Relaxed structures from a DFT study of an O vacancy near the interface of HfO2/SiO2 on Si(001)

They can include metastable forms and reference structures, such as a clean host or a free molecule. Learned potentials proposed many of the starting structures, and made any amorphous part.

A reaction's end (FH5Hf33O129Si122), relaxed in r2SCAN:
290
Lattice="10.8885 0 0 0 10.8885 0 1.0762 -0.3654 37.9438" pbc="T T T"
O 2.862 2.723 0.129
O 8.325 8.106 0.184
Si 9.466 9.265 0.249
Si 4.039 3.851 0.273
Si 1.597 1.729 0.403
Si 2.009 7.042 0.36
Si 4.111 9.379 0.398
Si 7.206 6.966 0.482
Si 7.517 1.793 0.551
Si 9.189 3.572 0.587
Si 0.249 8.142 1.524
Si 2.833 0.043 1.592
Si 5.682 2.774 1.636
Si 8.489 0.015 1.698
Si 3.034 5.457 1.704
Si 5.639 8.189 1.728
Si 0.107 2.758 1.839
Si 8.315 5.377 1.778
Si 4.279 1.367 2.955
Si 9.793 6.785 2.977
Si 1.539 9.522 2.98
Si 7.042 9.565 3.029
Si 1.569 4.15 3.053
Si 6.936 4.093 3.143
Si 4.35 6.795 3.112
Si 9.791 1.286 3.178
Si 8.412 8.155 4.348
Si 5.636 0.017 4.364
Si 2.936 2.727 4.354
Si 8.356 2.695 4.426
Si 0.222 5.481 4.421
Si 2.92 8.179 4.37
Si 5.653 5.456 4.517
Si 0.264 10.825 4.475
Si 4.295 9.531 5.745
Si 6.987 1.349 5.766
Si 1.616 1.36 5.768
Si 4.258 4.066 5.782
Si 9.744 4.08 5.757
Si 1.576 6.832 5.766
Si 7.068 6.825 5.784
Si 9.743 9.483 5.777
Si 2.96 0.006 7.14
Si 8.368 -0.021 7.096
Si 0.224 2.714 7.112
Si 5.641 2.714 7.122
Si 8.402 5.438 7.144
Si 2.917 5.454 7.117
Si 0.212 8.144 7.147
Si 5.672 8.177 7.118
Si 9.726 1.344 8.451
Si 4.321 1.362 8.512
Si 1.572 4.096 8.478
Si 7.008 4.067 8.474
Si 4.306 6.791 8.469
Si 9.753 6.791 8.524
Si 1.58 9.514 8.477
Si 7.037 9.528 8.492
Si 11.066 -0.035 9.806
Si 8.353 2.687 9.823
Si 2.963 2.766 9.83
Si 5.662 5.43 9.84
Si 2.962 8.162 9.828
Si 5.7 0.004 9.857
Si 11.103 5.42 9.871
Si 8.377 8.159 9.87
Si 1.564 1.359 11.064
Si 9.683 4.055 11.177
Si 1.599 6.804 11.188
Si 7 6.789 11.215
Si 4.361 9.506 11.183
Si 7.039 1.342 11.266
Si 4.338 4.089 11.256
Si 9.72 9.527 11.25
Si 2.969 0.053 12.384
Si 11.05 2.627 12.424
Si 11.127 8.156 12.549
Si 5.698 2.711 12.645
Si 8.346 5.424 12.568
Si 2.981 5.503 12.576
Si 5.689 8.154 12.623
Si 8.341 -0.049 12.681
Si 1.537 4.028 13.659
Si 1.681 9.572 13.741
Si 4.295 1.284 13.895
Si 9.785 1.298 13.948
Si 9.752 6.794 13.891
Si 7.028 4.085 14.048
Si 4.261 6.89 14.045
Si 7.022 9.463 14.13
Si 2.622 2.489 14.994
Si 10.99 5.196 15.041
Si 0.567 0.14 15.164
Si 8.776 2.972 15.223
Si 3.314 8.763 15.211
Si 5.121 10.387 15.213
Si 5.848 5.734 15.319
Si 8.271 7.825 15.419
O 1.569 1.37 15.552
O 9.898 4.103 15.665
O 7.069 6.752 15.693
H 0.895 5.824 16.122
O 3.026 3.313 16.333
H 5.389 -0.062 16.614
O 8.323 2.297 16.643
O 11.251 10.235 16.587
O 5.119 5.378 16.747
O 2.573 8.679 16.699
O 9.013 8.091 16.865
Si 1.319 9.308 17.541
Si 2.55 3.263 17.877
O 1.027 3.868 18.035
O 6.774 3.89 17.982
O 10.05 5.841 17.965
Si 8.151 2.963 18.122
H 7.506 5.597 18.053
Si 9.818 7.447 18.143
O 11.298 8.115 18.124
Si 5.289 4.623 18.163
F 7.554 6.506 18.278
O 2.608 1.755 18.43
Si 10.393 4.344 18.541
O 3.854 3.976 18.572
O 1.914 10.161 18.786
O 7.658 1.775 19.107
Si 2.035 0.717 19.514
O 5.603 5.536 19.451
O 9.172 7.835 19.608
O 11.434 1.285 19.885
O 6.665 10.245 19.966
O 10.564 4.523 20.137
Si 7.572 0.683 20.299
O 9.131 0.262 20.542
O 2.927 0.641 20.857
Si 6.298 5.186 20.87
O 7.775 4.545 21.026
Si 10.417 1.046 21.097
Si 9.222 8.017 21.209
Hf 6.005 8.876 21.238
O 6.356 6.678 21.53
O 5.281 4.116 21.577
O 7.075 1.328 21.683
O 3.276 5.781 21.684
O 10.335 8.988 21.704
Hf 9.662 4.468 21.826
O 4.178 8.267 21.875
O 10.026 2.416 21.953
O 9.305 6.585 22.032
O 7.841 8.586 21.973
O 1.575 7.74 22.137
O 2.789 3.187 22.198
Si 3.86 4.38 22.249
O 11.142 0.32 22.351
Si 3.038 7.223 22.364
O 5.463 10.282 22.565
Hf 3.097 1.076 22.788
O 11.258 4.837 23.131
Hf 0.722 9.26 23.155
Hf 7.56 6.673 23.316
O 2.625 9.986 23.28
Hf 6.564 0.899 23.546
O 4.857 1.966 23.581
O 1.58 1.847 23.797
O 6.456 5.047 23.836
O 3.805 4.62 23.9
O 8.833 4.893 23.936
Hf 10.427 1.566 23.986
O 8.401 2.01 24.043
O 3.357 7.24 24.04
O 5.889 7.644 24.077
Hf 4.46 9.219 24.119
Hf 1.808 3.866 24.197
Hf 10.407 6.06 24.725
O 11.462 7.848 24.665
O 10.629 10.619 24.741
O 8.723 7.481 24.773
O 6.203 10.189 24.902
Hf 7.488 3.641 25.032
Hf 5.034 5.956 25.004
O 3.692 0.372 25.082
O 10.966 3.111 25.278
O 6.549 1.716 25.547
O 1.356 5.513 25.468
Hf 4.51 2.23 25.725
O 2.688 3.046 25.929
O 5.573 4.045 25.949
Hf 2.15 7.343 26.017
O 3.707 8.8 26.02
O 6.69 6.297 26.341
O 3.743 6.052 26.519
O 8.586 9.793 26.521
O 9.763 6.015 26.6
Hf 6.805 -0.22 26.765
Hf 8.287 7.609 26.776
Hf 10.508 10.436 26.797
O 1.437 0.793 26.86
O 7.984 3.783 26.92
O 1.273 9.141 26.871
Hf 3.01 10.497 26.905
O 9.906 1.468 27.038
Hf 0.925 2.733 27.173
O 4.675 0.925 27.362
O 6.479 8.843 27.559
Hf 6.495 4.94 27.908
O 9.966 7.968 28.008
O 1.926 6.922 28.074
O 7.251 1.157 28.195
O 10.373 3.935 28.207
O 2.218 3.817 28.336
Hf 8.863 2.515 28.384
O 4.885 3.697 28.471
Hf 3.365 5.492 28.502
O 8.013 6.197 28.556
Hf 9.942 5.877 28.746
O 5.21 6.413 28.855
O 2.761 9.733 28.872
O 10.605 10.351 28.879
Hf 0.824 8.532 28.979
Hf 5.579 1.901 29.206
O 0.909 1.886 29.352
O 7.284 3.489 29.41
Hf 5.752 8.352 29.391
O 5.395 10.506 29.662
O 3.712 1.525 29.903
O 11.049 6.959 30.113
Hf 2.342 2.989 30.208
O 9.263 1.897 30.277
O 2.893 5.135 30.389
O 7.367 8.222 30.37
Hf 3.591 10.38 30.524
Hf 10.886 0.507 30.589
O 9.523 4.682 30.742
O 4.394 8.491 30.895
O 0.91 9.38 30.888
O 5.837 2.516 31.241
Hf 7.914 3.26 31.399
O 1.928 0.875 31.608
O 1.041 3.705 31.659
Si 7.695 8.42 31.939
Si 10.561 4.521 31.96
O 3.489 3.397 32.074
O 7.056 4.944 32.074
Hf 11.149 7.885 32.138
O 9.157 7.861 32.204
O 9.865 0.104 32.276
O 2.38 7.229 32.26
O 7.443 9.968 32.309
Si 4.817 2.611 32.514
Hf 2.499 5.201 32.462
O 7.795 1.722 32.632
O 11.22 5.832 32.623
O 3.192 9.851 32.701
O 6.487 7.605 32.758
Si 8.392 0.26 32.919
O 4.243 1.129 32.885
O 4.709 5.959 32.946
Si 2.729 0.488 32.994
Hf 4.04 7.968 32.96
O 9.744 3.606 33.064
Si 6.359 5.952 33.092
O 5.429 3.324 33.847
O 11.183 8.731 33.93
O 1.907 0.787 34.315
O 2.42 5.208 34.423
O 8.248 0.073 34.542
O 7.171 5.846 34.505
Si 9.967 3.447 34.724
O 3.399 7.628 34.818
O 11.493 2.892 35.065
O 9.243 7.474 35.238
O 3.472 2.548 35.326
O 8.773 2.519 35.255
O 9.624 4.922 35.279
Si 1.941 1.966 35.439
Si 5.1 2.803 35.373
Si 2.426 6.462 35.44
Si 10.74 8.146 35.358
O 6.184 1.574 35.52
Si 8.471 6.067 35.467
Si 7.797 1.248 35.554
O 11.807 6.989 35.731
O 5.431 3.81 36.614
O 10.794 9.231 36.598
O 1.852 1.274 36.902
O 2.856 5.886 36.9
O 7.851 5.996 36.968
O 8.148 0.78 37.051
H 5.839 9.583 37.132
H 10.753 3.632 37.203
O 4.107 7.876 37.867

A reaction's end (FH5Hf33O129Si122), relaxed in r2SCAN:
290
Lattice="10.8885 0 0 0 10.8885 0 1.0762 -0.3654 37.9438" pbc="T T T"
O 2.862 2.737 0.125
O 8.325 8.119 0.179
Si 9.468 9.276 0.246
Si 4.041 3.863 0.27
Si 1.599 1.741 0.404
Si 2.012 7.056 0.36
Si 4.112 9.393 0.398
Si 7.207 6.978 0.48
Si 7.52 1.806 0.551
Si 9.191 3.586 0.585
Si 0.251 8.157 1.524
Si 2.836 0.058 1.594
Si 5.684 2.79 1.635
Si 8.494 0.029 1.697
Si 3.038 5.472 1.703
Si 5.641 8.204 1.726
Si 0.11 2.775 1.838
Si 8.318 5.392 1.778
Si 4.281 1.385 2.957
Si 9.795 6.803 2.978
Si 1.539 9.539 2.981
Si 7.043 9.582 3.028
Si 6.937 4.111 3.142
Si 1.571 4.167 3.053
Si 4.352 6.812 3.112
Si 9.793 1.303 3.178
Si 8.414 8.175 4.349
Si 5.639 0.036 4.366
Si 2.939 2.746 4.357
Si 8.359 2.714 4.426
Si 0.225 5.5 4.423
Si 2.922 8.197 4.37
Si 0.267 -0.044 4.476
Si 5.656 5.475 4.518
Si 4.296 9.551 5.747
Si 1.618 1.381 5.77
Si 6.99 1.37 5.768
Si 4.261 4.087 5.785
Si 9.745 4.101 5.758
Si 7.069 6.846 5.786
Si 1.578 6.853 5.768
Si 9.744 9.505 5.779
Si 2.962 0.027 7.143
Si 8.371 0.003 7.098
Si 0.227 2.737 7.115
Si 5.645 2.736 7.125
Si 2.921 5.478 7.119
Si 8.404 5.461 7.145
Si 0.215 8.167 7.149
Si 5.673 8.2 7.122
Si 4.323 1.384 8.515
Si 9.728 1.369 8.456
Si 1.575 4.121 8.479
Si 7.011 4.093 8.478
Si 4.307 6.816 8.476
Si 9.752 6.817 8.526
Si 1.581 9.538 8.482
Si 7.037 9.554 8.493
Si 11.069 -0.01 9.812
Si 8.357 2.716 9.829
Si 2.966 2.791 9.831
Si 5.664 5.455 9.846
Si 2.963 8.188 9.838
Si 5.702 0.028 9.862
Si 11.107 5.447 9.869
Si 8.377 8.188 9.872
Si 1.569 1.385 11.068
Si 9.693 4.084 11.179
Si 1.593 6.831 11.195
Si 7 6.822 11.218
Si 4.364 9.532 11.194
Si 7.038 1.375 11.269
Si 4.337 4.114 11.261
Si 9.717 9.557 11.255
Si 2.976 0.087 12.393
Si 11.061 2.657 12.429
Si 2.976 5.526 12.578
Si 8.357 5.462 12.561
Si 5.689 8.177 12.638
Si 11.121 8.186 12.557
Si 8.34 -0.011 12.685
Si 5.699 2.74 12.655
Si 1.546 4.05 13.677
Si 1.68 9.605 13.74
Si 4.297 1.313 13.917
Si 9.788 1.338 13.949
Si 9.749 6.824 13.905
Si 7.046 4.126 14.035
Si 4.252 6.9 14.051
Si 7.023 9.503 14.135
Si 2.631 2.519 15.03
Si 10.998 5.228 15.048
Si 0.568 0.178 15.161
Si 8.78 3.018 15.219
Si 3.293 8.771 15.214
Si 5.109 10.401 15.229
Si 5.855 5.751 15.316
Si 8.258 7.863 15.426
O 1.576 1.395 15.575
O 9.906 4.14 15.68
O 7.001 6.853 15.662
H 0.921 5.86 16.113
O 3.038 3.327 16.382
H 5.378 -0.051 16.63
O 8.289 2.337 16.617
O 11.233 10.263 16.576
O 5.176 5.336 16.748
O 2.516 8.656 16.685
O 8.977 8.092 16.89
Si 1.297 9.343 17.538
Si 2.515 3.317 17.916
O 0.972 3.85 18.027
O 10.182 5.895 17.971
Si 8.066 2.941 18.117
O 6.503 3.507 18.064
Si 5.263 4.543 18.145
F 7.725 6.116 18.061
Si 9.804 7.461 18.158
O 11.237 8.226 18.199
O 2.635 1.828 18.51
Si 10.342 4.365 18.519
O 3.764 4.129 18.621
H 6.959 6.083 18.642
O 1.967 10.206 18.735
O 7.842 1.675 19.104
O 5.781 5.54 19.361
Si 2.045 0.731 19.521
O 9.074 7.771 19.613
O 11.418 1.238 19.882
O 6.686 10.209 19.979
O 10.514 4.494 20.127
Si 7.606 0.641 20.315
O 9.135 0.179 20.66
O 2.92 0.614 20.872
Si 6.315 5.145 20.875
Si 10.433 1 21.118
O 7.768 4.484 21.07
Si 9.207 7.979 21.211
Hf 6.01 8.86 21.255
O 5.229 4.098 21.482
O 6.357 6.643 21.51
O 7.053 1.321 21.664
O 3.261 5.767 21.664
O 10.342 8.937 21.686
Hf 9.668 4.428 21.833
O 4.179 8.243 21.86
O 10.051 2.378 21.969
O 9.296 6.546 22.033
O 7.838 8.548 22.001
O 1.576 7.718 22.133
O 2.766 3.163 22.188
Si 3.832 4.358 22.218
O 11.187 0.287 22.362
Si 3.039 7.205 22.357
O 5.455 10.267 22.567
Hf 3.084 1.044 22.798
O 11.259 4.816 23.135
Hf 0.719 9.228 23.149
Hf 7.564 6.645 23.32
O 2.628 9.949 23.292
Hf 6.558 0.887 23.533
O 4.849 1.95 23.575
O 1.584 1.828 23.819
O 6.446 5.014 23.807
O 3.804 4.599 23.87
Hf 10.431 1.543 23.998
O 8.4 1.991 24.035
O 8.83 4.875 23.951
O 3.36 7.216 24.033
O 5.887 7.619 24.064
Hf 4.461 9.199 24.126
Hf 1.81 3.847 24.199
Hf 10.409 6.037 24.731
O 11.464 7.823 24.666
O 10.621 10.592 24.741
O 8.726 7.46 24.772
O 6.207 10.172 24.895
Hf 7.484 3.621 25.025
Hf 5.029 5.928 24.987
O 3.694 0.351 25.079
O 10.963 3.096 25.282
O 6.546 1.696 25.539
O 1.36 5.492 25.471
Hf 4.509 2.209 25.723
O 2.692 3.033 25.931
O 5.569 4.025 25.934
Hf 2.152 7.324 26.015
O 3.709 8.78 26.022
O 6.695 6.272 26.322
O 3.747 6.031 26.511
O 8.585 9.774 26.52
O 9.766 5.998 26.604
Hf 6.804 -0.236 26.759
Hf 8.287 7.592 26.773
Hf 10.506 10.416 26.798
O 1.436 0.777 26.856
O 7.979 3.764 26.915
O 1.274 9.124 26.869
Hf 3.007 10.48 26.905
O 9.905 1.45 27.034
Hf 0.925 2.717 27.176
O 4.674 0.907 27.36
O 6.476 8.826 27.553
Hf 6.496 4.925 27.899
O 9.967 7.955 28.005
O 1.934 6.909 28.072
O 7.249 1.142 28.189
O 10.371 3.919 28.206
O 2.217 3.804 28.337
Hf 8.861 2.498 28.38
O 4.887 3.682 28.46
Hf 3.369 5.476 28.499
O 8.01 6.186 28.549
Hf 9.94 5.862 28.748
O 5.213 6.399 28.848
O 2.761 9.722 28.87
O 10.606 10.337 28.879
Hf 0.826 8.517 28.978
Hf 5.58 1.888 29.204
O 0.911 1.872 29.349
O 7.285 3.477 29.405
Hf 5.753 8.34 29.388
O 5.396 10.495 29.659
O 3.713 1.514 29.9
O 11.052 6.945 30.109
Hf 2.342 2.977 30.21
O 9.264 1.885 30.273
O 2.9 5.122 30.387
O 7.37 8.216 30.366
Hf 3.592 10.369 30.522
Hf 10.886 0.495 30.588
O 9.523 4.674 30.738
O 4.394 8.479 30.89
O 0.911 9.368 30.886
O 5.836 2.509 31.237
Hf 7.914 3.252 31.395
O 1.928 0.867 31.606
O 1.04 3.698 31.655
Si 7.698 8.412 31.936
Si 10.561 4.514 31.957
O 3.488 3.386 32.076
O 7.058 4.935 32.072
Hf 11.152 7.876 32.139
O 9.159 7.851 32.198
O 9.866 0.097 32.276
O 2.382 7.219 32.257
O 7.447 9.959 32.31
Si 4.818 2.603 32.513
Hf 2.501 5.193 32.463
O 7.794 1.714 32.627
O 11.221 5.824 32.621
O 3.193 9.843 32.696
O 6.488 7.596 32.753
Si 8.393 0.253 32.92
O 4.246 1.119 32.881
O 4.711 5.95 32.945
Si 2.731 0.481 32.993
Hf 4.043 7.96 32.957
O 9.743 3.601 33.061
Si 6.361 5.944 33.091
O 5.432 3.318 33.843
O 11.185 8.728 33.926
O 1.911 0.783 34.314
O 2.422 5.207 34.423
O 8.248 0.071 34.543
O 7.174 5.842 34.502
Si 9.968 3.446 34.722
O 3.4 7.627 34.814
O 11.494 2.889 35.06
O 9.245 7.474 35.233
O 3.474 2.547 35.321
O 8.772 2.518 35.251
O 9.626 4.921 35.275
Si 1.943 1.965 35.437
Si 5.102 2.803 35.371
Si 2.428 6.462 35.44
Si 10.742 8.147 35.357
O 6.185 1.573 35.521
Si 8.473 6.067 35.466
Si 7.798 1.248 35.555
O 11.809 6.989 35.728
O 5.433 3.815 36.608
O 10.797 9.235 36.592
O 1.854 1.278 36.903
O 2.86 5.894 36.901
O 7.855 6.002 36.967
O 8.151 0.787 37.053
H 5.838 9.599 37.131
H 10.755 3.645 37.201
O 4.107 7.891 37.864

A reaction's end (FH5Hf33O129Si122), relaxed in r2SCAN:
290
Lattice="10.8885 0 0 0 10.8885 0 1.0762 -0.3654 37.9438" pbc="T T T"
O 2.873 2.751 0.131
O 8.338 8.132 0.184
Si 9.483 9.287 0.244
Si 4.055 3.875 0.268
Si 1.612 1.754 0.409
Si 2.028 7.07 0.358
Si 4.127 9.409 0.405
Si 7.221 6.99 0.483
Si 7.535 1.82 0.552
Si 9.208 3.603 0.59
Si 0.269 8.173 1.527
Si 2.852 0.075 1.603
Si 5.701 2.807 1.639
Si 8.513 0.044 1.7
Si 3.057 5.488 1.705
Si 5.659 8.22 1.733
Si 0.127 2.792 1.846
Si 8.335 5.409 1.786
Si 4.299 1.405 2.966
Si 9.812 6.822 2.986
Si 1.556 9.556 2.99
Si 7.062 9.6 3.036
Si 1.59 4.186 3.062
Si 4.369 6.829 3.12
Si 9.81 1.321 3.186
Si 6.954 4.128 3.15
Si 5.661 0.057 4.377
Si 8.378 2.735 4.437
Si 2.96 2.769 4.37
Si 0.245 5.522 4.433
Si 2.942 8.218 4.381
Si 8.435 8.197 4.361
Si 0.287 -0.021 4.487
Si 5.676 5.497 4.528
Si 1.639 1.404 5.785
Si 7.011 1.392 5.782
Si 4.284 4.112 5.8
Si 9.765 4.124 5.771
Si 1.598 6.877 5.781
Si 7.09 6.868 5.8
Si 9.766 9.529 5.793
Si 4.317 9.574 5.759
Si 8.396 0.029 7.116
Si 0.249 2.765 7.131
Si 5.671 2.764 7.143
Si 2.943 5.505 7.135
Si 5.697 8.225 7.136
Si 2.986 0.053 7.16
Si 8.428 5.486 7.164
Si 0.238 8.194 7.165
Si 4.348 1.415 8.531
Si 9.751 1.4 8.477
Si 7.038 4.119 8.504
Si 1.596 4.152 8.499
Si 4.33 6.843 8.492
Si 9.778 6.844 8.545
Si 1.605 9.565 8.503
Si 7.063 9.579 8.511
Si 11.093 0.023 9.832
Si 2.99 2.823 9.85
Si 5.734 0.064 9.877
Si 8.392 2.749 9.863
Si 5.685 5.483 9.868
Si 11.135 5.483 9.896
Si 2.991 8.217 9.859
Si 8.402 8.211 9.895
Si 1.593 1.422 11.091
Si 9.729 4.123 11.219
Si 7.023 6.842 11.243
Si 1.628 6.862 11.228
Si 4.394 9.573 11.204
Si 7.068 1.403 11.299
Si 4.358 4.144 11.287
Si 9.743 9.587 11.273
Si 3.01 0.127 12.406
Si 11.109 2.704 12.47
Si 8.373 5.486 12.605
Si 3.007 5.555 12.623
Si 5.719 8.222 12.646
Si 11.156 8.23 12.578
Si 8.374 0.015 12.714
Si 5.719 2.768 12.679
Si 1.591 4.081 13.755
Si 1.709 9.665 13.758
Si 4.316 1.348 13.944
Si 9.772 6.878 13.919
Si 9.817 1.384 13.968
Si 7.047 4.142 14.083
Si 4.29 6.963 14.068
Si 7.04 9.534 14.163
Si 2.7 2.563 15.124
Si 10.974 5.254 15.057
Si 0.607 0.254 15.177
Si 3.305 8.814 15.237
Si 8.772 3.011 15.277
Si 5.904 5.825 15.327
Si 5.127 10.437 15.255
Si 8.298 7.914 15.458
O 1.618 1.453 15.659
O 9.873 4.166 15.663
O 7.125 6.822 15.744
H 0.872 5.901 16.128
O 3.21 3.343 16.462
O 11.216 10.294 16.553
H 5.403 -0.013 16.654
O 8.333 2.239 16.669
O 2.499 8.685 16.693
O 5.227 5.503 16.777
O 8.958 8.171 16.948
Si 1.31 9.432 17.536
O 6.108 3.204 17.575
Si 7.442 2.423 17.992
Si 2.75 3.531 18.006
H 10.2 3.453 18.021
O 10.116 6.002 17.969
O 1.491 4.521 18.123
Si 5.403 4.573 18.069
Si 9.824 7.577 18.198
O 11.243 8.358 18.276
Si 10.819 4.647 18.55
O 2.026 10.382 18.629
O 2.574 2.078 18.656
O 3.977 4.28 18.742
O 7.062 1.087 18.774
F 8.236 3.283 19.069
O 6.323 5.236 19.218
Si 2.026 0.843 19.526
O 9.011 7.735 19.618
O 11.379 1.24 19.88
O 6.619 9.848 20.055
Si 7.388 0.388 20.204
O 10.709 4.719 20.155
O 9.018 0.317 20.325
Si 6.407 5.1 20.823
O 2.883 0.626 20.872
Si 10.287 1.024 21.024
Si 9.214 7.974 21.211
O 5.243 4.119 21.408
O 7.811 4.619 21.43
O 6.263 6.612 21.404
Hf 5.932 8.686 21.444
O 10.353 8.987 21.529
O 6.957 1.132 21.568
O 3.212 5.74 21.672
Hf 9.795 4.46 21.813
O 9.98 2.42 21.866
O 4.027 8.229 21.858
O 9.422 6.578 22.077
O 7.859 8.457 22.066
O 2.831 3.131 22.191
Si 3.867 4.356 22.197
O 1.458 7.641 22.198
O 10.902 0.269 22.328
Si 2.937 7.161 22.383
O 5.266 10.293 22.594
Hf 3.139 1.012 22.784
O 11.312 4.795 23.138
Hf 11.516 9.23 23.127
Hf 7.604 6.525 23.223
O 2.509 9.948 23.289
Hf 6.528 0.825 23.506
O 4.881 1.966 23.59
O 1.553 1.779 23.706
O 6.448 4.981 23.839
Hf 10.396 1.525 23.947
O 3.831 4.6 23.852
O 5.848 7.604 23.889
O 8.363 1.935 23.961
O 8.876 4.809 23.956
O 3.304 7.206 24.055
Hf 4.373 9.193 24.139
Hf 1.841 3.791 24.178
Hf 10.41 6.014 24.723
O 8.657 7.369 24.742
O 11.407 7.828 24.68
O 10.615 10.593 24.732
O 6.198 10.123 24.869
Hf 7.488 3.575 24.989
Hf 5.031 5.943 24.966
O 3.697 0.312 25.051
O 10.984 3.053 25.251
O 6.562 1.646 25.532
O 1.358 5.465 25.461
Hf 4.533 2.194 25.724
O 2.699 2.983 25.896
O 5.572 4.001 25.933
Hf 2.125 7.299 26.009
O 3.696 8.754 26.044
O 6.64 6.296 26.322
O 3.739 6.007 26.492
O 8.586 9.74 26.486
O 9.769 5.992 26.597
Hf 6.811 -0.257 26.73
Hf 8.273 7.562 26.747
Hf 10.499 10.402 26.787
O 1.431 0.762 26.85
O 7.974 3.749 26.884
O 1.263 9.111 26.868
Hf 2.998 10.464 26.909
O 9.896 1.436 27.024
Hf 0.913 2.701 27.156
O 4.668 0.881 27.348
O 6.471 8.821 27.551
Hf 6.478 4.902 27.868
O 9.953 7.938 28.005
O 1.922 6.891 28.067
O 7.243 1.119 28.174
O 10.362 3.906 28.19
O 2.217 3.784 28.31
Hf 8.849 2.486 28.364
O 4.881 3.656 28.448
Hf 3.36 5.463 28.482
O 7.997 6.164 28.521
Hf 9.928 5.851 28.739
O 5.202 6.381 28.841
O 2.752 9.713 28.866
O 10.595 10.326 28.869
Hf 11.698 8.503 28.971
Hf 5.578 1.862 29.198
O 0.904 1.862 29.342
O 7.276 3.463 29.389
Hf 5.751 8.321 29.379
O 5.391 10.486 29.663
O 3.705 1.501 29.891
O 11.041 6.931 30.105
Hf 2.338 2.967 30.194
O 9.254 1.874 30.259
O 2.886 5.106 30.372
O 7.365 8.202 30.364
Hf 3.586 10.358 30.519
Hf 10.879 0.486 30.579
O 9.519 4.659 30.733
O 4.391 8.467 30.882
O 0.901 9.357 30.878
O 5.833 2.497 31.229
Hf 7.908 3.242 31.381
O 1.924 0.854 31.604
O 1.039 3.684 31.647
Si 7.696 8.405 31.933
Si 10.56 4.501 31.95
O 3.487 3.378 32.066
O 7.061 4.925 32.073
Hf 11.149 7.864 32.132
O 2.382 7.207 32.248
O 9.157 7.844 32.197
O 9.865 0.095 32.273
O 7.448 9.952 32.31
Si 4.816 2.594 32.506
Hf 2.499 5.181 32.454
O 7.793 1.709 32.622
O 11.221 5.811 32.613
O 3.192 9.834 32.693
O 6.488 7.589 32.752
Si 8.392 0.249 32.918
O 4.243 1.112 32.878
O 4.714 5.941 32.943
Hf 4.044 7.949 32.947
Si 2.728 0.472 32.99
O 9.748 3.592 33.061
Si 6.364 5.936 33.09
O 5.432 3.309 33.837
O 11.189 8.719 33.92
O 1.917 0.779 34.317
O 2.424 5.206 34.418
O 8.249 0.072 34.543
O 7.179 5.839 34.504
Si 9.974 3.444 34.72
O 3.403 7.626 34.806
O 11.499 2.886 35.064
O 9.251 7.474 35.236
O 3.479 2.546 35.324
O 8.778 2.518 35.251
O 9.631 4.919 35.275
Si 1.949 1.962 35.438
Si 5.107 2.802 35.369
Si 2.433 6.462 35.435
Si 10.749 8.144 35.354
O 6.191 1.574 35.525
Si 8.479 6.066 35.467
Si 7.804 1.249 35.557
O 11.814 6.987 35.73
O 5.44 3.82 36.603
O 10.808 9.237 36.588
O 1.865 1.282 36.909
O 2.874 5.907 36.901
O 7.867 6.008 36.972
O 8.161 0.795 37.058
H 5.854 9.617 37.14
H 10.773 3.665 37.208
O 4.124 7.907 37.867
